Relaxed structures from a DFT study of interstitial Si at the C core of the basal 90° Shockley partial in SiC (P63mc)

They can include metastable forms and reference structures, such as a clean host or a free molecule. Learned potentials proposed many of the starting structures, and made any amorphous part.

The defect in the perfect supercell (C448Si449, charge +1, net moment 1 μB), relaxed in r2SCAN:
897
Lattice="18.6574 -20.1532 -1.5388 18.6574 20.1532 1.5388 0 0 12.3107" pbc="T T T"
Si 17.758 -17.607 0.004
C 17.766 -15.727 0.006
Si 15.987 -15.1 0.001
Si 21.335 -15.095 0
C 15.991 -13.219 0.001
C 21.327 -13.214 0.002
Si 14.212 -12.589 0.001
Si 19.549 -12.585 0.001
Si 24.88 -12.592 0.001
C 14.214 -10.698 0.001
C 19.546 -10.695 0.001
C 24.877 -10.699 0.001
Si 10.66 -10.076 0
Si 15.991 -10.072 0
Si 21.324 -10.072 0.001
Si 26.653 -10.077 0
C 10.661 -8.189 0
C 15.992 -8.186 0
C 21.322 -8.186 0
C 26.652 -8.189 0
Si 7.11 -7.562 -0.001
Si 12.438 -7.557 0
Si 17.768 -7.554 0
Si 23.099 -7.556 0
Si 28.428 -7.561 -0.001
C 7.111 -5.667 -0.001
C 12.439 -5.663 0
C 17.768 -5.662 0
C 23.098 -5.662 0
C 28.427 -5.665 -0.001
Si 31.976 -5.052 -0.005
Si 5.337 -5.047 -0.001
Si 10.663 -5.04 0
Si 15.992 -5.038 0
Si 21.321 -5.038 0
Si 26.649 -5.041 -0.001
C 5.337 -3.157 -0.001
C 10.664 -3.152 0
C 15.992 -3.151 0
C 21.321 -3.151 0
C 26.649 -3.152 -0.001
C 31.967 -3.156 -0.009
Si 3.564 -2.532 -0.002
Si 8.889 -2.521 0
Si 14.216 -2.52 0
Si 19.544 -2.52 0
Si 24.871 -2.521 -0.001
Si 30.19 -2.526 -0.005
C 35.384 -0.658 0.03
C 3.573 -0.635 0
C 8.889 -0.626 0.001
C 14.216 -0.626 0
C 19.545 -0.626 0
C 24.871 -0.626 0
C 30.183 -0.628 -0.005
Si 5.352 0 0.001
Si 10.666 -0.002 0
Si 15.993 -0.003 0
Si 21.32 -0.003 0
Si 26.645 -0.002 -0.001
Si 20.467 -17.595 1.549
C 15.098 -15.724 1.543
C 20.439 -15.717 1.541
Si 18.66 -15.097 1.544
C 13.324 -13.222 1.54
C 18.658 -13.217 1.541
C 23.991 -13.221 1.541
Si 16.88 -12.586 1.54
Si 22.216 -12.586 1.541
C 11.549 -10.7 1.539
C 16.88 -10.696 1.54
C 22.212 -10.695 1.54
Si 13.325 -10.074 1.54
Si 18.658 -10.071 1.54
Si 23.989 -10.074 1.54
C 7.997 -8.191 1.539
C 13.326 -8.187 1.539
C 18.657 -8.185 1.539
C 23.987 -8.187 1.539
C 29.316 -8.192 1.538
Si 9.774 -7.558 1.539
Si 15.103 -7.555 1.539
Si 20.434 -7.554 1.539
Si 25.764 -7.558 1.539
C 9.775 -5.664 1.539
C 15.104 -5.662 1.539
C 20.433 -5.662 1.539
C 25.763 -5.663 1.538
C 31.092 -5.669 1.537
Si 7.999 -5.042 1.539
Si 13.327 -5.039 1.539
Si 18.657 -5.038 1.539
Si 23.985 -5.039 1.539
Si 29.313 -5.044 1.538
C 8 -3.153 1.539
C 13.328 -3.151 1.539
C 18.657 -3.151 1.539
C 23.985 -3.151 1.539
C 29.311 -3.153 1.538
Si 32.835 -2.552 1.541
Si 6.226 -2.523 1.538
Si 11.552 -2.521 1.539
Si 16.88 -2.52 1.539
Si 22.208 -2.52 1.539
Si 27.532 -2.522 1.538
C 6.227 -0.626 1.541
C 11.552 -0.626 1.539
C 16.881 -0.626 1.539
C 22.209 -0.626 1.539
C 27.532 -0.627 1.539
Si 8.005 -0.001 1.54
Si 13.329 -0.003 1.539
Si 18.657 -0.003 1.539
Si 23.983 -0.002 1.539
Si 29.301 -0.002 1.54
Si 2.718 0.054 1.516
Si 34.436 0.102 1.523
C 8.002 1.888 1.54
C 13.329 1.885 1.539
C 18.657 1.885 1.539
C 23.986 1.886 1.539
C 29.312 1.887 1.539
C 34.623 1.928 1.54
Si 4.468 2.539 1.545
Si 9.779 2.518 1.539
Si 15.105 2.515 1.539
Si 20.433 2.516 1.539
Si 25.76 2.518 1.539
Si 31.082 2.525 1.539
C 4.453 4.428 1.54
C 9.776 4.412 1.539
C 15.104 4.409 1.539
C 20.434 4.41 1.539
C 25.764 4.412 1.539
C 31.093 4.417 1.54
Si 8.002 5.039 1.539
Si 13.328 5.033 1.539
Si 18.657 5.032 1.538
Si 23.986 5.034 1.539
Si 29.313 5.04 1.539
C 7.997 6.927 1.539
C 13.326 6.921 1.539
C 18.657 6.92 1.538
C 23.988 6.923 1.539
C 29.317 6.927 1.539
Si 16.88 7.548 1.538
Si 11.55 7.552 1.539
Si 22.211 7.551 1.538
Si 27.539 7.557 1.539
C 11.547 9.447 1.538
C 16.88 9.442 1.538
C 22.212 9.445 1.537
C 27.541 9.451 1.539
Si 13.324 10.065 1.538
Si 18.657 10.062 1.538
Si 23.989 10.07 1.538
C 13.321 11.954 1.537
C 18.657 11.952 1.536
C 23.99 11.958 1.537
Si 15.098 12.573 1.534
Si 20.438 12.576 1.538
C 15.094 14.465 1.529
C 20.442 14.47 1.538
Si 18.661 15.066 1.521
C 18.668 16.948 1.487
Si 16.832 17.512 1.533
C 18.668 -18.217 1.554
C 0.919 -0.615 1.605
C 32.778 -0.638 1.555
C 2.686 1.927 1.554
Si 18.741 -20.039 1.692
C 35.554 -0.602 3.032
Si 17.795 19.061 2.951
Si 17.764 -17.599 3.103
C 17.767 -15.721 3.084
Si 15.987 -15.099 3.083
Si 21.331 -15.101 3.083
C 15.991 -13.218 3.08
C 21.325 -13.218 3.08
Si 14.212 -12.589 3.079
Si 19.549 -12.586 3.08
Si 24.88 -12.592 3.079
C 14.214 -10.698 3.078
C 19.546 -10.696 3.079
C 24.877 -10.699 3.079
Si 10.66 -10.076 3.078
Si 15.991 -10.072 3.079
Si 21.324 -10.072 3.079
Si 26.654 -10.078 3.078
C 10.661 -8.189 3.078
C 15.992 -8.186 3.078
C 21.322 -8.186 3.078
C 26.652 -8.189 3.078
Si 7.109 -7.561 3.078
Si 12.438 -7.557 3.078
Si 17.768 -7.554 3.078
Si 23.099 -7.556 3.078
Si 28.428 -7.561 3.077
C 7.11 -5.665 3.078
C 12.439 -5.663 3.078
C 17.768 -5.662 3.078
C 23.098 -5.662 3.078
C 28.427 -5.666 3.077
Si 31.976 -5.053 3.08
Si 5.335 -5.044 3.077
Si 10.663 -5.04 3.078
Si 15.992 -5.038 3.078
Si 21.321 -5.038 3.078
Si 26.649 -5.041 3.077
C 5.334 -3.152 3.077
C 10.664 -3.152 3.078
C 15.992 -3.151 3.078
C 21.321 -3.151 3.078
C 26.648 -3.152 3.078
C 31.966 -3.158 3.085
Si 3.56 -2.522 3.076
Si 8.889 -2.521 3.078
Si 14.216 -2.52 3.078
Si 19.544 -2.52 3.078
Si 24.871 -2.521 3.078
Si 30.189 -2.526 3.083
C 3.557 -0.619 3.071
C 8.889 -0.626 3.078
C 14.216 -0.626 3.078
C 19.544 -0.626 3.078
C 24.871 -0.626 3.078
C 30.178 -0.628 3.088
Si 5.345 0.002 3.078
Si 10.667 -0.002 3.078
Si 15.993 -0.003 3.078
Si 21.32 -0.003 3.078
Si 26.644 -0.002 3.079
Si 31.933 0.004 3.099
C 5.341 1.891 3.081
C 10.665 1.886 3.078
C 15.993 1.885 3.078
C 21.322 1.885 3.078
C 26.649 1.886 3.078
C 31.971 1.892 3.083
Si 7.12 2.521 3.08
Si 12.442 2.516 3.078
Si 17.769 2.515 3.078
Si 23.097 2.517 3.078
Si 28.422 2.52 3.079
Si 33.735 2.549 3.094
C 7.113 4.415 3.079
C 12.44 4.41 3.078
C 17.769 4.409 3.077
C 23.099 4.411 3.078
C 28.428 4.413 3.078
Si 5.34 5.046 3.08
Si 10.664 5.035 3.078
Si 15.992 5.032 3.077
Si 21.322 5.033 3.078
Si 26.65 5.037 3.078
Si 31.974 5.048 3.08
C 10.662 6.923 3.078
C 15.992 6.92 3.077
C 21.323 6.921 3.077
C 26.653 6.925 3.078
Si 14.215 7.549 3.077
Si 19.546 7.549 3.077
Si 8.886 7.556 3.078
Si 24.875 7.554 3.078
Si 30.203 7.561 3.078
C 14.213 9.444 3.077
C 19.547 9.443 3.077
C 24.877 9.448 3.078
C 8.883 9.451 3.078
Si 10.66 10.071 3.077
Si 15.991 10.062 3.077
Si 21.325 10.063 3.077
Si 26.653 10.074 3.078
C 15.989 11.951 3.077
C 21.326 11.95 3.077
Si 12.435 12.586 3.077
Si 17.768 12.575 3.076
Si 23.104 12.584 3.077
C 17.766 14.473 3.077
C 23.107 14.48 3.077
Si 15.968 15.059 3.08
Si 21.333 15.088 3.077
C 15.925 16.93 3.08
C 21.333 16.983 3.076
Si 19.535 17.513 3.087
C 18.659 -18.26 4.623
Si 20.442 -17.626 4.623
C 15.101 -15.733 4.619
C 20.436 -15.734 4.618
Si 18.662 -15.102 4.623
C 13.326 -13.224 4.618
C 18.659 -13.219 4.619
C 23.99 -13.224 4.617
Si 16.881 -12.587 4.619
Si 22.215 -12.589 4.619
C 11.549 -10.7 4.617
C 16.881 -10.696 4.617
C 22.212 -10.697 4.618
Si 13.325 -10.074 4.617
Si 18.658 -10.071 4.618
Si 23.989 -10.074 4.617
C 7.997 -8.191 4.617
C 13.327 -8.188 4.617
C 18.657 -8.185 4.617
C 23.987 -8.187 4.617
C 29.316 -8.193 4.616
Si 9.774 -7.558 4.617
Si 15.103 -7.555 4.617
Si 20.434 -7.554 4.617
Si 25.763 -7.558 4.616
C 9.774 -5.664 4.617
C 15.104 -5.662 4.617
C 20.433 -5.662 4.616
C 25.762 -5.664 4.616
C 31.089 -5.67 4.617
Si 7.999 -5.041 4.617
Si 13.328 -5.039 4.617
Si 18.656 -5.038 4.617
Si 23.985 -5.039 4.616
Si 29.312 -5.045 4.617
C 7.999 -3.152 4.616
C 13.328 -3.152 4.617
C 18.657 -3.151 4.617
C 23.985 -3.151 4.616
C 29.309 -3.155 4.619
Si 6.225 -2.522 4.616
Si 11.553 -2.521 4.617
Si 16.88 -2.52 4.617
Si 22.208 -2.52 4.617
Si 27.532 -2.522 4.619
Si 32.871 -2.531 4.611
C 6.224 -0.625 4.617
C 11.553 -0.626 4.616
C 16.88 -0.626 4.617
C 22.208 -0.626 4.617
C 27.53 -0.627 4.62
C 32.877 -0.626 4.605
Si 2.701 0.006 4.627
Si 8.004 -0.001 4.617
Si 13.33 -0.003 4.617
Si 18.657 -0.003 4.617
Si 23.983 -0.002 4.617
Si 29.299 -0.001 4.624
Si 34.633 0.03 4.631
C 2.672 1.894 4.622
C 8.002 1.887 4.618
C 13.329 1.885 4.617
C 18.657 1.885 4.616
C 23.985 1.886 4.617
C 29.311 1.888 4.62
C 34.648 1.905 4.616
Si 4.456 2.526 4.62
Si 9.78 2.518 4.617
Si 15.105 2.515 4.616
Si 20.433 2.516 4.616
Si 25.76 2.518 4.617
Si 31.082 2.525 4.623
C 4.446 4.419 4.617
C 9.776 4.412 4.617
C 15.104 4.409 4.616
C 20.434 4.41 4.616
C 25.764 4.412 4.617
C 31.092 4.417 4.619
Si 8.001 5.039 4.618
Si 13.328 5.033 4.617
Si 18.657 5.032 4.616
Si 23.986 5.035 4.617
Si 29.312 5.041 4.618
C 7.998 6.926 4.617
C 13.326 6.921 4.616
C 18.657 6.92 4.616
C 23.988 6.923 4.617
C 29.317 6.927 4.617
Si 16.88 7.548 4.616
Si 11.55 7.552 4.616
Si 22.211 7.551 4.617
Si 27.539 7.557 4.617
C 11.547 9.447 4.616
C 16.88 9.442 4.616
C 22.212 9.445 4.617
C 27.541 9.451 4.617
Si 13.324 10.065 4.616
Si 18.658 10.063 4.616
Si 23.989 10.07 4.617
C 13.321 11.954 4.616
C 18.658 11.952 4.617
C 23.99 11.959 4.617
Si 15.098 12.572 4.621
Si 20.44 12.575 4.616
C 15.093 14.463 4.625
C 20.444 14.468 4.616
Si 18.664 15.061 4.631
Si 16.896 17.549 4.58
C 0.916 -0.636 4.663
C 18.685 16.938 4.664
C 35.542 -0.625 6.14
C 15.992 16.991 6.147
Si 17.769 -17.625 6.162
C 17.769 -15.734 6.158
Si 15.991 -15.106 6.158
Si 21.328 -15.107 6.157
C 15.992 -13.222 6.157
C 21.325 -13.222 6.156
Si 14.214 -12.591 6.156
Si 19.549 -12.586 6.157
Si 24.88 -12.593 6.156
C 14.215 -10.699 6.156
C 19.547 -10.695 6.156
C 24.877 -10.7 6.155
Si 10.661 -10.077 6.156
Si 15.991 -10.072 6.156
Si 21.324 -10.072 6.156
Si 26.653 -10.078 6.155
C 10.662 -8.189 6.156
C 15.992 -8.186 6.156
C 21.322 -8.185 6.156
C 26.651 -8.19 6.155
Si 7.109 -7.561 6.155
Si 12.438 -7.557 6.156
Si 17.768 -7.554 6.156
Si 23.099 -7.556 6.155
Si 28.427 -7.561 6.155
C 7.11 -5.665 6.156
C 12.439 -5.663 6.156
C 17.768 -5.662 6.156
C 23.098 -5.662 6.155
C 28.425 -5.666 6.155
Si 5.335 -5.043 6.156
Si 10.663 -5.04 6.155
Si 15.992 -5.038 6.156
Si 21.321 -5.038 6.155
Si 26.648 -5.041 6.155
Si 31.979 -5.047 6.153
C 5.338 -3.153 6.157
C 10.664 -3.152 6.155
C 15.992 -3.151 6.155
C 21.32 -3.151 6.155
C 26.647 -3.153 6.156
C 31.981 -3.153 6.151
Si 3.566 -2.523 6.159
Si 8.89 -2.521 6.155
Si 14.216 -2.52 6.155
Si 19.544 -2.52 6.155
Si 24.87 -2.521 6.156
Si 30.201 -2.524 6.154
C 3.567 -0.625 6.161
C 8.891 -0.626 6.154
C 14.216 -0.626 6.155
C 19.544 -0.626 6.155
C 24.87 -0.626 6.156
C 30.206 -0.627 6.153
Si 0.005 0.005 6.185
Si 5.346 0 6.159
Si 10.667 -0.002 6.155
Si 15.993 -0.003 6.155
Si 21.32 -0.003 6.155
Si 26.643 -0.002 6.157
Si 31.979 -0.001 6.157
C 5.337 1.889 6.157
C 10.666 1.886 6.156
C 15.993 1.885 6.155
C 21.321 1.885 6.155
C 26.648 1.887 6.156
C 31.982 1.888 6.156
Si 7.117 2.52 6.157
Si 12.442 2.516 6.155
Si 17.769 2.515 6.155
Si 23.096 2.517 6.155
Si 28.422 2.52 6.157
Si 33.752 2.53 6.164
C 7.111 4.414 6.156
C 12.44 4.41 6.155
C 17.769 4.409 6.155
C 23.099 4.411 6.155
C 28.427 4.414 6.157
Si 5.337 5.042 6.157
Si 10.665 5.035 6.156
Si 15.992 5.032 6.155
Si 21.322 5.033 6.155
Si 26.649 5.037 6.156
Si 31.979 5.044 6.158
C 10.662 6.923 6.155
C 15.992 6.92 6.155
C 21.323 6.921 6.155
C 26.653 6.925 6.156
Si 14.215 7.549 6.155
Si 19.546 7.549 6.155
Si 8.887 7.557 6.156
Si 24.875 7.554 6.155
Si 30.204 7.56 6.156
C 14.213 9.444 6.155
C 19.547 9.444 6.155
C 24.877 9.449 6.156
C 8.884 9.451 6.155
Si 10.66 10.071 6.155
Si 15.991 10.061 6.156
Si 21.324 10.066 6.156
Si 26.653 10.074 6.156
C 15.99 11.948 6.157
C 21.325 11.955 6.157
Si 12.434 12.587 6.155
Si 17.765 12.573 6.159
Si 23.102 12.589 6.155
C 17.762 14.466 6.162
C 23.103 14.486 6.156
Si 15.987 15.092 6.155
Si 21.329 15.104 6.155
C 21.335 17.001 6.158
Si 19.56 17.602 6.174
C 18.66 -18.263 7.702
Si 20.445 -17.622 7.693
C 15.102 -15.735 7.694
C 20.436 -15.731 7.696
Si 18.661 -15.101 7.694
C 13.326 -13.225 7.695
C 18.659 -13.218 7.695
C 23.991 -13.223 7.694
Si 16.881 -12.587 7.694
Si 22.216 -12.588 7.694
C 11.55 -10.701 7.694
C 16.881 -10.696 7.695
C 22.212 -10.696 7.694
Si 13.325 -10.074 7.694
Si 18.658 -10.071 7.695
Si 23.989 -10.074 7.694
C 7.997 -8.191 7.694
C 13.327 -8.188 7.694
C 18.657 -8.186 7.695
C 23.987 -8.187 7.694
C 29.316 -8.192 7.693
Si 9.774 -7.559 7.694
Si 15.103 -7.555 7.695
Si 20.434 -7.554 7.694
Si 25.763 -7.558 7.694
C 9.775 -5.664 7.694
C 15.104 -5.662 7.694
C 20.433 -5.662 7.694
C 25.762 -5.664 7.694
C 31.09 -5.668 7.691
Si 8 -5.042 7.694
Si 13.328 -5.039 7.694
Si 18.656 -5.038 7.694
Si 23.985 -5.039 7.694
Si 29.313 -5.044 7.692
C 8.002 -3.153 7.694
C 13.328 -3.152 7.694
C 18.657 -3.151 7.694
C 23.984 -3.151 7.694
C 29.313 -3.153 7.691
Si 6.229 -2.522 7.694
Si 11.553 -2.521 7.694
Si 16.88 -2.52 7.694
Si 22.207 -2.52 7.694
Si 27.535 -2.522 7.693
Si 32.868 -2.527 7.69
C 0.893 -0.627 7.702
C 6.233 -0.626 7.693
C 11.553 -0.626 7.694
C 16.88 -0.626 7.694
C 22.207 -0.626 7.694
C 27.538 -0.626 7.693
C 32.871 -0.628 7.692
Si 2.678 0.001 7.699
Si 8.008 -0.001 7.693
Si 13.329 -0.003 7.694
Si 18.656 -0.003 7.694
Si 23.982 -0.002 7.694
Si 29.312 -0.002 7.693
Si 34.642 -0.001 7.695
C 2.67 1.89 7.695
C 8.003 1.887 7.694
C 13.329 1.885 7.694
C 18.657 1.885 7.694
C 23.985 1.886 7.694
C 29.315 1.887 7.694
C 34.65 1.888 7.695
Si 4.451 2.523 7.696
Si 9.78 2.518 7.694
Si 15.105 2.515 7.694
Si 20.433 2.516 7.694
Si 25.759 2.518 7.694
Si 31.088 2.521 7.695
C 4.445 4.416 7.695
C 9.776 4.412 7.694
C 15.104 4.409 7.694
C 20.434 4.41 7.694
C 25.763 4.412 7.694
C 31.093 4.414 7.695
Si 8.001 5.038 7.694
Si 13.328 5.033 7.694
Si 18.657 5.031 7.694
Si 23.986 5.035 7.694
Si 29.314 5.039 7.695
C 7.998 6.926 7.694
C 13.327 6.921 7.694
C 18.658 6.92 7.694
C 23.988 6.923 7.694
C 29.318 6.926 7.695
Si 16.881 7.548 7.694
Si 11.551 7.553 7.694
Si 22.211 7.552 7.694
Si 27.54 7.557 7.694
C 11.549 9.448 7.694
C 16.881 9.442 7.694
C 22.212 9.446 7.694
C 27.542 9.451 7.694
Si 13.325 10.068 7.694
Si 18.658 10.064 7.694
Si 23.989 10.071 7.694
C 13.324 11.957 7.693
C 18.659 11.953 7.695
C 23.989 11.961 7.694
Si 15.101 12.582 7.693
Si 20.435 12.586 7.694
C 15.099 14.481 7.693
C 20.435 14.485 7.693
Si 18.656 15.1 7.695
C 18.657 16.997 7.7
Si 16.88 17.621 7.685
Si 17.758 -17.605 9.221
C 17.767 -15.722 9.231
Si 15.989 -15.099 9.23
Si 21.333 -15.1 9.232
C 15.991 -13.218 9.233
C 21.326 -13.217 9.232
Si 14.212 -12.589 9.233
Si 19.549 -12.587 9.234
Si 24.88 -12.592 9.232
C 14.214 -10.698 9.233
C 19.546 -10.696 9.234
C 24.877 -10.699 9.233
Si 10.66 -10.077 9.233
Si 15.991 -10.072 9.233
Si 21.324 -10.072 9.233
Si 26.654 -10.078 9.233
C 10.662 -8.189 9.233
C 15.992 -8.186 9.233
C 21.322 -8.186 9.233
C 26.652 -8.19 9.232
Si 7.109 -7.561 9.233
Si 12.438 -7.557 9.233
Si 17.768 -7.554 9.233
Si 23.099 -7.556 9.233
Si 28.427 -7.561 9.232
C 7.11 -5.666 9.232
C 12.439 -5.663 9.233
C 17.768 -5.662 9.233
C 23.098 -5.662 9.233
C 28.426 -5.666 9.231
Si 5.335 -5.044 9.232
Si 10.664 -5.04 9.233
Si 15.992 -5.038 9.233
Si 21.321 -5.038 9.233
Si 26.649 -5.041 9.232
Si 31.977 -5.049 9.228
C 5.338 -3.154 9.231
C 10.664 -3.152 9.233
C 15.992 -3.151 9.233
C 21.321 -3.151 9.233
C 26.648 -3.152 9.231
C 31.975 -3.156 9.226
Si 3.567 -2.521 9.231
Si 8.89 -2.521 9.233
Si 14.216 -2.52 9.233
Si 19.544 -2.52 9.233
Si 24.871 -2.521 9.232
Si 30.198 -2.524 9.229
C 3.577 -0.624 9.226
C 8.89 -0.626 9.233
C 14.216 -0.626 9.233
C 19.544 -0.626 9.233
C 24.872 -0.626 9.232
C 30.201 -0.627 9.231
C 35.538 -0.629 9.243
Si -0.002 0.001 9.226
Si 5.35 0 9.229
Si 10.667 -0.002 9.233
Si 15.993 -0.003 9.233
Si 21.32 -0.003 9.233
Si 26.645 -0.002 9.231
Si 31.973 -0.002 9.229
C 5.342 1.889 9.231
C 10.665 1.886 9.233
C 15.993 1.885 9.233
C 21.321 1.885 9.233
C 26.649 1.886 9.232
C 31.98 1.888 9.232
Si 7.118 2.521 9.232
Si 12.442 2.516 9.233
Si 17.769 2.515 9.233
Si 23.096 2.517 9.233
Si 28.423 2.52 9.232
Si 33.753 2.526 9.229
C 7.112 4.415 9.233
C 12.44 4.41 9.233
C 17.769 4.409 9.233
C 23.099 4.411 9.233
C 28.428 4.413 9.233
Si 5.338 5.043 9.232
Si 10.665 5.035 9.233
Si 15.992 5.031 9.233
Si 21.322 5.033 9.233
Si 26.65 5.037 9.233
Si 31.979 5.043 9.233
C 10.662 6.923 9.233
C 15.992 6.919 9.233
C 21.323 6.921 9.233
C 26.653 6.925 9.233
Si 19.546 7.549 9.233
Si 8.886 7.556 9.233
Si 14.215 7.55 9.233
Si 24.875 7.554 9.233
Si 30.205 7.559 9.233
C 14.214 9.445 9.232
C 19.547 9.443 9.232
C 24.877 9.449 9.233
C 8.884 9.451 9.233
Si 10.66 10.072 9.232
Si 15.992 10.064 9.232
Si 21.324 10.068 9.232
Si 26.653 10.074 9.233
C 15.991 11.953 9.23
C 21.324 11.959 9.232
Si 12.434 12.588 9.231
Si 17.767 12.582 9.231
Si 23.101 12.59 9.233
C 17.766 14.48 9.23
C 23.101 14.487 9.233
Si 15.988 15.103 9.229
Si 21.325 15.108 9.233
C 15.99 16.999 9.226
C 21.326 17.002 9.233
Si 19.548 17.625 9.234
C 0.929 -0.656 10.714
C 18.657 -18.167 10.772
Si 20.475 -17.605 10.771
C 15.099 -15.724 10.77
C 20.45 -15.715 10.773
Si 18.665 -15.103 10.772
C 13.324 -13.222 10.772
C 18.658 -13.22 10.774
C 23.991 -13.22 10.772
Si 16.881 -12.587 10.772
Si 22.216 -12.586 10.772
C 11.549 -10.7 10.772
C 16.88 -10.696 10.773
C 22.212 -10.695 10.772
Si 13.325 -10.074 10.772
Si 18.658 -10.071 10.773
Si 23.989 -10.074 10.772
C 7.997 -8.191 10.771
C 13.326 -8.188 10.772
C 18.657 -8.186 10.772
C 23.987 -8.187 10.772
C 29.316 -8.192 10.771
Si 9.774 -7.559 10.772
Si 15.103 -7.555 10.772
Si 20.434 -7.555 10.772
Si 25.764 -7.558 10.771
C 9.775 -5.664 10.772
C 15.104 -5.662 10.772
C 20.433 -5.662 10.772
C 25.763 -5.664 10.771
C 31.09 -5.669 10.768
Si 8 -5.042 10.771
Si 13.328 -5.039 10.772
Si 18.657 -5.038 10.772
Si 23.985 -5.039 10.771
Si 29.312 -5.044 10.769
C 8 -3.153 10.772
C 13.328 -3.152 10.772
C 18.657 -3.151 10.772
C 23.985 -3.151 10.771
C 29.31 -3.154 10.767
Si 6.227 -2.523 10.771
Si 11.553 -2.521 10.772
Si 16.88 -2.52 10.772
Si 22.208 -2.52 10.772
Si 27.532 -2.522 10.769
Si 32.858 -2.53 10.764
C 6.227 -0.626 10.771
C 11.553 -0.626 10.772
C 16.88 -0.626 10.772
C 22.209 -0.626 10.772
C 27.532 -0.627 10.769
C 32.863 -0.627 10.771
Si 2.706 0.012 10.768
Si 8.005 -0.001 10.772
Si 13.329 -0.003 10.772
Si 18.656 -0.003 10.772
Si 23.983 -0.002 10.771
Si 29.302 -0.002 10.765
Si 34.63 0.018 10.757
C 2.683 1.904 10.761
C 8.002 1.888 10.772
C 13.329 1.885 10.772
C 18.657 1.885 10.772
C 23.986 1.886 10.772
C 29.312 1.887 10.77
C 34.647 1.898 10.773
Si 4.46 2.53 10.767
Si 9.779 2.518 10.772
Si 15.105 2.515 10.772
Si 20.433 2.516 10.772
Si 25.76 2.518 10.771
Si 31.084 2.523 10.767
C 4.45 4.422 10.772
C 9.776 4.412 10.772
C 15.104 4.409 10.772
C 20.434 4.41 10.772
C 25.764 4.412 10.772
C 31.093 4.416 10.772
Si 8.002 5.039 10.771
Si 13.328 5.033 10.772
Si 18.657 5.032 10.772
Si 23.986 5.035 10.772
Si 29.313 5.04 10.772
C 7.998 6.927 10.772
C 13.326 6.921 10.771
C 18.658 6.92 10.771
C 23.988 6.923 10.771
C 29.317 6.926 10.772
Si 16.881 7.548 10.771
Si 11.55 7.553 10.772
Si 22.211 7.551 10.771
Si 27.54 7.557 10.772
C 11.548 9.447 10.771
C 16.881 9.442 10.77
C 22.212 9.446 10.771
C 27.542 9.451 10.772
Si 13.325 10.067 10.771
Si 18.658 10.064 10.77
Si 23.989 10.071 10.771
C 13.322 11.956 10.77
C 18.658 11.953 10.769
C 23.99 11.96 10.771
Si 15.099 12.579 10.766
Si 20.435 12.585 10.771
C 15.095 14.474 10.761
C 20.434 14.484 10.771
Si 18.655 15.098 10.768
C 18.654 16.991 10.762
Si 16.878 17.619 10.767
Si 0.489 0.242 12.229
Si 31.941 -0.001 12.293
C 5.338 1.891 12.312
C 10.665 1.886 12.311
C 15.993 1.885 12.311
C 21.322 1.885 12.311
C 26.649 1.886 12.31
C 31.975 1.889 12.309
Si 7.118 2.521 12.311
Si 12.442 2.516 12.311
Si 17.769 2.515 12.311
Si 23.097 2.517 12.311
Si 28.422 2.519 12.31
Si 33.74 2.548 12.294
C 7.113 4.415 12.311
C 12.44 4.41 12.311
C 17.769 4.409 12.31
C 23.099 4.411 12.311
C 28.428 4.413 12.311
Si 5.341 5.047 12.31
Si 10.664 5.035 12.311
Si 15.992 5.032 12.31
Si 21.322 5.033 12.31
Si 26.65 5.037 12.311
Si 31.975 5.048 12.31
C 10.662 6.923 12.31
C 15.992 6.92 12.31
C 21.323 6.921 12.31
C 26.653 6.924 12.311
Si 14.214 7.549 12.31
Si 19.546 7.549 12.31
Si 8.886 7.557 12.311
Si 24.875 7.554 12.31
Si 30.203 7.561 12.311
C 14.213 9.444 12.31
C 19.547 9.444 12.309
C 24.877 9.448 12.31
C 8.883 9.451 12.311
Si 10.66 10.071 12.31
Si 15.99 10.061 12.308
Si 21.324 10.066 12.309
Si 26.653 10.074 12.31
C 15.988 11.948 12.306
C 21.325 11.955 12.308
Si 12.434 12.587 12.308
Si 17.765 12.573 12.305
Si 23.102 12.588 12.31
C 17.759 14.465 12.3
C 23.104 14.484 12.309
Si 15.98 15.079 12.297
Si 21.328 15.102 12.309
C 15.969 16.969 12.284
C 21.334 16.996 12.306
Si 19.557 17.598 12.291
